Relaxed structures from a DFT study of these cases:
- the reaction CH3O3S* + H2O → MeSO3H + OH* at a full inhibitor layer of methanesulfonic acid (bound by MeSO3H + OH* → CH3SO3* + H2O; 3.4 per nm²) on amorphous SiO2 with 4.1 OH per nm²
- H2O adsorbed on a full inhibitor layer of methanesulfonic acid (bound by MeSO3H + OH* → CH3SO3* + H2O; 3.4 per nm²) on amorphous SiO2 with 4.1 OH per nm²

They can include metastable forms and reference structures, such as a clean host or a free molecule. Learned potentials proposed many of the starting structures, and made any amorphous part.

A slab (C5H24O71S5Si29), relaxed in r2SCAN+rVV10 with the first 34 atoms held:
134
Lattice="12.0481 0 0 -0.1842 12.0409 0 0 0 30" pbc="T T F"
H 6.495 8.504 6
H 1.397 2.37 6.221
H 5.891 4.253 6.189
H 11.44 11.547 6.235
O 0.269 11.591 6.618
O 0.771 2.226 6.933
O 8.161 3.645 7.092
H 10.633 4.226 7.212
Si 6.606 3.958 7.436
Si 6.571 8.685 7.449
Si 0.771 0.764 7.654
O 7.192 10.182 7.744
H 2.94 4.14 7.884
Si 9.444 3.98 8.027
O 5.941 2.668 8.148
O 7.549 7.546 8.092
O 5.076 8.57 8.086
O 2.237 0.405 8.21
O 6.488 5.182 8.481
O 9.145 0.083 8.704
O 11.695 0.874 8.784
O 9.067 5.368 8.81
O 3.884 10.753 8.875
O 9.703 2.679 8.951
Si 7.654 6.183 8.968
Si 7.948 10.878 9.001
Si 3.326 0.06 9.346
Si 10.2 1.178 9.301
Si 4.285 9.267 9.312
O 8.806 9.659 9.647
O 2.968 8.441 9.835
O 6.863 11.426 10.101
O 5.329 9.28 10.562
O 2.308 11.819 10.685
Si 3.007 4.294 9.332
O 3.022 5.89 9.468
O 4.474 1.16 9.658
Si 5.356 2.514 9.655
O 4.374 3.74 9.992
O 1.794 3.6 10.155
O 7.324 6.44 10.524
Si 2.86 7.024 10.573
O 6.548 2.631 10.757
O 10.327 1.099 10.907
Si 9.19 9.474 11.221
O 1.408 6.806 11.267
O 10.663 10.024 11.51
O 11.728 3.27 11.562
O 4.134 7.034 11.591
Si 1.298 3.309 11.675
O 9.023 7.955 11.738
Si 7.1 11.483 11.71
O 9.036 3.168 11.8
Si 10.454 2.357 11.934
Si 4.979 8.401 11.926
Si 7.589 2.448 11.976
Si 7.678 7.075 11.958
Si 1.995 0.288 12.133
O 7.917 0.87 12.072
O 8.163 10.354 12.097
O 1.965 1.922 12.212
O 0.299 11.834 12.314
O 6.427 7.964 12.483
O 1.686 4.587 12.633
Si 1.156 6.124 12.717
O 5.858 11.299 12.74
Si 11.413 10.634 12.803
O 3.996 9.252 12.88
O 7.955 5.916 13.047
O 2.743 11.583 13.226
O 11.67 6.162 13.275
O 0.25 9.389 13.335
O 10.752 1.811 13.42
O 6.985 2.831 13.438
H 5.257 5.273 13.703
O 1.905 7.165 13.73
O 10.359 11.267 13.897
Si 3.341 10.267 13.961
Si 1.129 8.479 14.343
Si 5.876 11.36 14.375
Si 10.213 0.718 14.47
Si 8.475 5.667 14.55
O 9.048 4.162 14.685
C 4.873 5.212 14.721
H 3.826 5.513 14.746
O 8.697 1.154 14.78
Si 7.303 1.958 14.777
Si 11.265 6.517 14.819
O 6.157 0.829 14.897
O 9.681 6.683 14.934
O 2.28 9.458 14.895
O 7.133 10.441 14.884
O 4.507 10.764 14.952
H 4.981 4.214 15.135
O 5.591 7.675 15.168
O 1.159 0.139 15.323
H 2.49 1.737 15.275
O 2.907 2.599 15.402
O 0.024 7.827 15.352
H 9.511 3.947 15.52
O 7.243 5.889 15.616
O 11.819 5.214 15.68
S 5.734 6.367 15.732
O 10.976 0.905 15.924
H 3.553 2.457 16.107
O 7.102 2.919 16.098
O 8.315 8.742 16.128
H 11.185 10.18 16.219
S 7.775 10.051 16.292
S 0.274 0.286 16.453
O 8.653 11.118 16.671
H 1.312 3.454 16.927
O 10.454 3.749 17.039
H 5.67 9.302 16.986
C 11.657 10.737 17.025
O 5.388 6.168 17.106
S 11.444 4.795 17.164
O 5.026 2.825 17.391
C 6.393 10.014 17.377
H 0.522 10.247 17.359
S 6.43 2.548 17.5
H 5.992 11.023 17.469
O 0.694 1.082 17.559
C 0.932 4.139 17.686
H 1.609 4.979 17.831
H 10.955 10.87 17.844
O 6.853 1.238 17.89
O 11.098 5.964 17.911
H 6.885 4.745 18.149
H 6.787 9.682 18.337
H 8.285 3.634 18.41
C 7.208 3.765 18.495
H 0.752 3.61 18.619
H 6.87 3.583 19.513

A slab (C5H24O71S5Si29), relaxed in r2SCAN+rVV10 with the first 34 atoms held:
134
Lattice="12.0481 0 0 -0.1842 12.0409 0 0 0 30" pbc="T T F"
H 6.495 8.504 6
H 1.397 2.37 6.221
H 5.891 4.253 6.189
H 11.44 11.547 6.235
O 0.269 11.591 6.618
O 0.771 2.226 6.933
O 8.161 3.645 7.092
H 10.633 4.226 7.212
Si 6.606 3.958 7.436
Si 6.571 8.685 7.449
Si 0.771 0.764 7.654
O 7.192 10.182 7.744
H 2.94 4.14 7.884
Si 9.444 3.98 8.027
O 5.941 2.668 8.148
O 7.549 7.546 8.092
O 5.076 8.57 8.086
O 2.237 0.405 8.21
O 6.488 5.182 8.481
O 9.145 0.083 8.704
O 11.695 0.874 8.784
O 9.067 5.368 8.81
O 3.884 10.753 8.875
O 9.703 2.679 8.951
Si 7.654 6.183 8.968
Si 7.948 10.878 9.001
Si 3.326 0.06 9.346
Si 10.2 1.178 9.301
Si 4.285 9.267 9.312
O 8.806 9.659 9.647
O 2.968 8.441 9.835
O 6.863 11.426 10.101
O 5.329 9.28 10.562
O 2.308 11.819 10.685
Si 3.007 4.298 9.331
O 3.016 5.893 9.47
O 4.472 1.163 9.658
Si 5.355 2.516 9.655
O 4.374 3.744 9.991
O 1.797 3.602 10.156
O 7.329 6.435 10.525
Si 2.858 7.026 10.578
O 6.544 2.64 10.758
O 10.323 1.099 10.906
Si 9.199 9.476 11.221
O 1.41 6.799 11.281
O 10.674 10.018 11.511
O 11.727 3.273 11.55
O 4.136 7.033 11.592
Si 1.297 3.306 11.671
O 9.027 7.957 11.736
Si 7.104 11.482 11.71
O 9.035 3.173 11.791
Si 10.451 2.362 11.924
Si 4.981 8.403 11.926
Si 7.586 2.457 11.977
Si 7.683 7.077 11.958
Si 1.996 0.283 12.137
O 7.903 0.878 12.073
O 8.177 10.363 12.094
O 1.967 1.922 12.216
O 0.299 11.834 12.313
O 6.432 7.967 12.477
O 1.685 4.577 12.645
Si 1.156 6.119 12.732
O 5.869 11.273 12.742
Si 11.416 10.632 12.811
O 3.997 9.249 12.88
O 7.956 5.923 13.055
O 2.749 11.578 13.223
O 11.676 6.143 13.306
O 0.259 9.384 13.333
O 10.754 1.819 13.408
O 6.995 2.856 13.44
O 1.904 7.159 13.745
H 5.289 5.266 13.754
O 10.342 11.267 13.882
Si 3.347 10.266 13.964
Si 1.134 8.485 14.353
Si 5.879 11.365 14.375
Si 10.211 0.722 14.451
Si 8.481 5.676 14.558
O 9.061 4.174 14.695
H 3.846 5.659 14.726
O 6.144 0.847 14.849
O 8.694 1.154 14.762
Si 7.303 1.966 14.776
C 4.867 5.277 14.758
Si 11.264 6.531 14.842
O 9.679 6.704 14.937
O 2.3 9.443 14.898
O 7.141 10.471 14.924
O 4.516 10.76 14.952
H 4.898 4.299 15.233
O 5.675 7.718 15.153
O 0.844 11.913 15.269
O 0.027 7.841 15.364
H 9.485 3.959 15.55
O 7.256 5.883 15.635
O 11.802 5.238 15.743
S 5.767 6.419 15.75
O 10.971 0.928 15.902
O 7.136 2.877 16.13
O 8.389 8.844 16.195
S 7.75 10.108 16.35
S 0.283 0.3 16.42
H 11.061 10.268 16.671
O 8.547 11.228 16.77
H 5.672 9.233 16.976
O 4.907 2.999 17.144
O 10.41 3.808 17.106
O 5.416 6.264 17.126
S 11.362 4.889 17.227
O 0.856 1.258 17.309
H 1.168 3.453 17.288
C 11.593 10.948 17.334
S 6.235 2.551 17.429
C 6.343 9.979 17.394
H 5.882 10.961 17.482
H 0.441 10.478 17.739
O 6.45 1.186 17.804
C 0.823 4.294 17.883
H 1.533 5.119 17.892
O 10.95 6.087 17.887
H 10.025 1.917 17.978
H 9.02 0.776 18.078
H 10.941 11.311 18.127
H 6.983 4.634 18.18
H 6.732 9.656 18.36
O 9.539 1.386 18.618
C 7.03 3.619 18.569
H 8.046 3.251 18.707
H 0.604 3.961 18.897
H 6.462 3.538 19.494

A slab (C5H22O70S5Si29), relaxed in r2SCAN+rVV10 with the first 34 atoms held:
131
Lattice="12.0481 0 0 -0.1842 12.0409 0 0 0 30" pbc="T T F"
H 6.495 8.504 6
H 1.397 2.37 6.221
H 5.891 4.253 6.189
H 11.44 11.547 6.235
O 0.269 11.591 6.618
O 0.771 2.226 6.933
O 8.161 3.645 7.092
H 10.633 4.226 7.212
Si 6.606 3.958 7.436
Si 6.571 8.685 7.449
Si 0.771 0.764 7.654
O 7.192 10.182 7.744
H 2.94 4.14 7.884
Si 9.444 3.98 8.027
O 5.941 2.668 8.148
O 7.549 7.546 8.092
O 5.076 8.57 8.086
O 2.237 0.405 8.21
O 6.488 5.182 8.481
O 9.145 0.083 8.704
O 11.695 0.874 8.784
O 9.067 5.368 8.81
O 3.884 10.753 8.875
O 9.703 2.679 8.951
Si 7.654 6.183 8.968
Si 7.948 10.878 9.001
Si 3.326 0.06 9.346
Si 10.2 1.178 9.301
Si 4.285 9.267 9.312
O 8.806 9.659 9.647
O 2.968 8.441 9.835
O 6.863 11.426 10.101
O 5.329 9.28 10.562
O 2.308 11.819 10.685
Si 3.009 4.296 9.331
O 3.019 5.892 9.469
O 4.473 1.162 9.658
Si 5.356 2.515 9.656
O 4.375 3.742 9.992
O 1.797 3.601 10.155
O 7.328 6.436 10.525
Si 2.859 7.024 10.577
O 6.547 2.636 10.757
O 10.328 1.101 10.906
Si 9.195 9.476 11.221
O 1.41 6.794 11.278
O 10.669 10.021 11.515
O 11.73 3.272 11.558
O 4.136 7.033 11.591
Si 1.3 3.305 11.672
O 9.027 7.955 11.735
Si 7.103 11.483 11.71
O 9.038 3.171 11.798
Si 10.454 2.359 11.931
Si 4.981 8.402 11.926
Si 7.589 2.452 11.976
Si 7.681 7.078 11.956
Si 1.998 0.283 12.138
O 7.914 0.874 12.07
O 8.17 10.358 12.095
O 1.97 1.921 12.216
O 0.301 11.83 12.313
O 6.431 7.969 12.477
O 1.697 4.574 12.644
Si 1.163 6.115 12.73
O 5.866 11.29 12.743
Si 11.414 10.634 12.812
O 3.999 9.248 12.881
O 7.952 5.925 13.054
O 2.755 11.577 13.219
O 11.687 6.13 13.311
O 0.249 9.384 13.342
O 10.757 1.815 13.415
O 6.986 2.842 13.437
O 1.912 7.162 13.737
H 5.28 5.24 13.783
O 10.349 11.27 13.892
Si 3.35 10.267 13.964
Si 1.136 8.481 14.349
Si 5.884 11.363 14.379
Si 10.213 0.724 14.466
Si 8.48 5.685 14.555
O 9.054 4.182 14.695
O 8.697 1.164 14.768
Si 7.302 1.966 14.779
C 4.866 5.265 14.79
H 3.842 5.638 14.761
Si 11.268 6.52 14.844
O 6.153 0.839 14.88
O 9.684 6.708 14.928
O 2.294 9.45 14.896
O 7.147 10.461 14.902
O 4.519 10.759 14.953
O 5.65 7.721 15.144
O 1.089 0.006 15.249
H 4.911 4.294 15.279
O 0.038 7.826 15.364
H 9.462 3.968 15.559
O 7.258 5.907 15.634
O 11.782 5.227 15.757
S 5.766 6.432 15.755
O 10.979 0.922 15.916
O 7.12 2.916 16.105
O 8.351 8.794 16.17
S 7.778 10.091 16.322
S 0.287 0.279 16.41
H 11.124 10.197 16.385
O 8.625 11.18 16.71
H 5.676 9.306 16.993
O 10.319 3.883 17.147
O 5.429 6.29 17.137
C 11.63 10.805 17.133
S 11.335 4.904 17.247
O 4.957 2.97 17.254
H 1.047 3.352 17.285
O 0.796 1.139 17.429
C 6.383 10.03 17.39
S 6.322 2.596 17.463
H 0.487 10.315 17.488
H 5.963 11.031 17.475
O 6.637 1.264 17.881
C 0.768 4.219 17.878
H 1.532 4.995 17.867
O 11.011 6.126 17.914
H 10.952 11.029 17.952
H 6.913 4.757 18.139
H 6.771 9.705 18.354
H 8.189 3.537 18.512
C 7.123 3.756 18.51
H 0.55 3.906 18.898
H 6.689 3.616 19.498

A slab (C4H20O68S4Si29), relaxed in r2SCAN+rVV10 with the first 34 atoms held:
125
Lattice="12.0481 0 0 -0.1842 12.0409 0 0 0 30" pbc="T T F"
H 6.495 8.504 6
H 1.397 2.37 6.221
H 5.891 4.253 6.189
H 11.44 11.547 6.235
O 0.269 11.591 6.618
O 0.771 2.226 6.933
O 8.161 3.645 7.092
H 10.633 4.226 7.212
Si 6.606 3.958 7.436
Si 6.571 8.685 7.449
Si 0.771 0.764 7.654
O 7.192 10.182 7.744
H 2.94 4.14 7.884
Si 9.444 3.98 8.027
O 5.941 2.668 8.148
O 7.549 7.546 8.092
O 5.076 8.57 8.086
O 2.237 0.405 8.21
O 6.488 5.182 8.481
O 9.145 0.083 8.704
O 11.695 0.874 8.784
O 9.067 5.368 8.81
O 3.884 10.753 8.875
O 9.703 2.679 8.951
Si 7.654 6.183 8.968
Si 7.948 10.878 9.001
Si 3.326 0.06 9.346
Si 10.2 1.178 9.301
Si 4.285 9.267 9.312
O 8.806 9.659 9.647
O 2.968 8.441 9.835
O 6.863 11.426 10.101
O 5.329 9.28 10.562
O 2.308 11.819 10.685
Si 3.014 4.298 9.332
O 3.021 5.892 9.469
O 4.478 1.161 9.662
Si 5.36 2.515 9.658
O 4.382 3.744 9.993
O 1.806 3.593 10.154
O 7.319 6.444 10.52
Si 2.858 7.023 10.581
O 6.56 2.644 10.763
O 10.319 1.082 10.905
Si 9.208 9.478 11.219
O 1.415 6.783 11.285
O 10.679 10.023 11.523
O 11.743 3.245 11.554
O 4.143 7.032 11.586
Si 1.318 3.3 11.675
O 9.031 7.958 11.717
Si 7.104 11.469 11.711
Si 10.486 2.319 11.933
O 9.06 3.156 11.88
Si 7.672 7.105 11.945
Si 4.975 8.404 11.926
Si 7.586 2.431 11.989
Si 2.008 0.275 12.145
O 7.92 0.863 12.056
O 8.182 10.358 12.096
O 1.981 1.913 12.217
O 0.314 11.815 12.324
O 6.435 8.005 12.471
O 1.702 4.567 12.643
Si 1.165 6.111 12.747
Si 11.432 10.613 12.829
O 5.878 11.289 12.757
O 3.994 9.245 12.882
O 7.931 5.964 13.049
O 2.771 11.574 13.223
O 11.697 6.122 13.331
O 10.767 1.801 13.426
O 0.25 9.36 13.363
O 7.011 2.814 13.464
H 9.257 3.867 13.699
O 1.932 7.161 13.735
O 10.382 11.259 13.917
Si 3.347 10.257 13.972
H 5.133 5.037 14.144
Si 1.14 8.455 14.374
Si 5.896 11.331 14.395
Si 10.234 0.704 14.49
Si 8.527 5.737 14.529
O 9.19 4.248 14.586
O 8.705 1.124 14.754
Si 7.312 1.922 14.806
O 6.164 0.803 14.925
Si 11.294 6.464 14.906
O 9.706 6.767 14.9
O 2.287 9.455 14.906
O 7.161 10.425 14.903
O 4.527 10.731 14.96
O 5.722 7.623 15.148
O 1.122 0.171 15.229
C 4.845 5.18 15.185
H 3.833 5.581 15.243
O 0.074 7.788 15.4
O 7.337 5.807 15.651
H 4.925 4.264 15.767
H 11.299 4.42 15.789
O 10.978 0.982 15.931
O 11.737 5.27 15.894
S 5.883 6.413 15.895
O 7.178 2.921 16.092
O 8.277 8.705 16.197
S 7.814 10.046 16.314
S 0.368 0.498 16.408
H 11.345 10.366 16.589
O 8.758 11.076 16.632
H 5.694 9.416 17.074
O 0.846 1.485 17.314
O 5.726 6.435 17.314
C 11.84 11.056 17.27
C 6.449 10.119 17.42
H 6.087 11.145 17.473
S 6.68 2.581 17.58
O 5.289 2.896 17.643
H 0.738 10.649 17.624
O 7.132 1.264 17.914
H 7.291 4.772 18.138
H 11.181 11.305 18.099
H 8.67 3.61 18.264
H 6.841 9.813 18.389
C 7.614 3.783 18.458
H 7.386 3.628 19.511

A slab (C4H20O68S4Si29), relaxed in r2SCAN+rVV10 with the first 34 atoms held:
125
Lattice="12.0481 0 0 -0.1842 12.0409 0 0 0 30" pbc="T T F"
H 6.495 8.504 6
H 1.397 2.37 6.221
H 5.891 4.253 6.189
H 11.44 11.547 6.236
O 0.269 11.59 6.618
O 0.771 2.226 6.933
O 8.161 3.645 7.092
H 10.634 4.226 7.212
Si 6.606 3.958 7.436
Si 6.571 8.685 7.449
Si 0.771 0.764 7.654
O 7.192 10.182 7.744
H 2.94 4.14 7.884
Si 9.444 3.98 8.027
O 5.941 2.668 8.148
O 7.549 7.546 8.092
O 5.076 8.57 8.086
O 2.237 0.405 8.21
O 6.488 5.182 8.481
O 9.145 0.083 8.704
O 11.695 0.874 8.784
O 9.067 5.368 8.81
O 3.884 10.753 8.875
O 9.703 2.679 8.951
Si 7.654 6.183 8.968
Si 7.948 10.878 9.001
Si 3.326 0.06 9.347
Si 10.2 1.178 9.301
Si 4.285 9.267 9.312
O 8.806 9.659 9.647
O 2.968 8.441 9.835
O 6.863 11.426 10.101
O 5.329 9.28 10.562
O 2.308 11.819 10.685
Si 3.01 4.293 9.33
O 3.016 5.889 9.459
O 4.472 1.163 9.658
Si 5.355 2.515 9.656
O 4.379 3.746 9.991
O 1.805 3.582 10.151
O 7.318 6.438 10.52
Si 2.858 7.02 10.569
O 6.539 2.628 10.766
O 10.331 1.103 10.905
Si 9.193 9.476 11.226
O 1.409 6.785 11.265
O 11.737 3.282 11.552
O 4.14 7.025 11.58
O 10.658 10.024 11.557
Si 1.31 3.297 11.672
O 9.02 7.953 11.728
Si 7.101 11.486 11.711
O 9.03 3.183 11.768
Si 10.45 2.38 11.905
Si 4.979 8.396 11.922
Si 7.59 2.456 11.977
Si 7.674 7.079 11.951
Si 2.002 0.265 12.147
O 7.914 0.877 12.084
O 8.165 10.359 12.096
O 1.957 1.904 12.219
O 0.318 11.787 12.355
O 6.429 7.973 12.476
O 1.73 4.569 12.629
Si 1.178 6.107 12.722
O 5.862 11.291 12.741
O 4 9.23 12.887
Si 11.399 10.619 12.867
O 7.925 5.92 13.043
O 2.775 11.559 13.216
O 11.717 6.081 13.32
O 10.721 1.846 13.395
O 7.012 2.855 13.448
O 0.174 9.352 13.442
O 1.929 7.171 13.71
H 5.26 5.284 13.765
O 10.363 11.315 13.942
Si 3.352 10.245 13.97
Si 1.122 8.439 14.391
Si 5.889 11.358 14.377
Si 10.211 0.77 14.475
Si 8.486 5.713 14.539
O 9.042 4.2 14.725
O 8.701 1.183 14.829
Si 7.299 1.974 14.79
C 4.856 5.3 14.776
H 3.833 5.674 14.762
O 6.155 0.839 14.873
Si 11.277 6.414 14.875
O 9.696 6.733 14.864
O 2.276 9.449 14.896
O 7.177 10.488 14.893
O 4.529 10.741 14.955
O 1.251 0.375 15.225
H 9.869 4.173 15.236
O 5.65 7.75 15.153
H 4.902 4.322 15.252
O 0.099 7.689 15.416
O 0.821 2.767 15.614
O 7.254 5.921 15.614
H 0.086 4.426 15.713
S 5.769 6.454 15.745
O 11.447 5.106 15.82
O 11.062 1.122 15.868
S 0.562 1.393 15.957
O 7.059 2.924 16.114
O 8.349 8.769 16.126
S 7.851 10.093 16.288
O 8.762 11.141 16.641
H 5.753 9.377 17.028
O 5.438 6.297 17.129
O 4.884 2.83 17.244
C 6.486 10.09 17.398
S 6.274 2.563 17.457
H 6.092 11.101 17.48
C 0.814 1.171 17.68
H 0.53 0.153 17.937
H 1.876 1.341 17.853
O 6.683 1.264 17.899
H 6.714 4.77 18.114
H 0.212 1.899 18.218
H 6.891 9.768 18.357
H 8.047 3.629 18.546
C 6.973 3.788 18.505
H 6.523 3.635 19.485
